Relaxed crystal structures

Er2Fe3Al (R-3m), relaxed in r2SCAN:
{"group": "R-3m", "cell": {"a": 5.24, "c": 12.767}, "sites": [["Er", "6c", 0, 0, 0.3768], ["Fe", "9d", 0.5, 0, 0.5], ["Al", "3a", 0, 0, 0]]}

Gd2Os3Al (P63/mmc), relaxed in r2SCAN:
{"group": "P6_3/mmc", "cell": {"a": 5.425, "c": 8.605}, "sites": [["Gd", "4f", "1/3", "2/3", 0.0679], ["Os", "6h", 0.8295, 0.659, 0.25], ["Al", "2a", 0, 0, 0]]}

Sc2Mn3Al (C2), relaxed in r2SCAN:
{"group": "C2", "cell": {"a": 9.213, "b": 5.292, "c": 5.283, "beta": 124.6}, "sites": [["Sc", "4c", 0.1243, 0, 0.3725], ["Mn", "2a", 0, 0.5138, 0], ["Mn", "4c", 0.2493, 0.7275, 0.9965], ["Al", "2b", 0, 0.48, 0.5]]}

Sc2Fe3Al (R-3m), relaxed in r2SCAN:
{"group": "R-3m", "cell": {"a": 5.061, "c": 12.427}, "sites": [["Sc", "6c", 0, 0, 0.3786], ["Fe", "9d", 0.5, 0, 0.5], ["Al", "3a", 0, 0, 0]]}
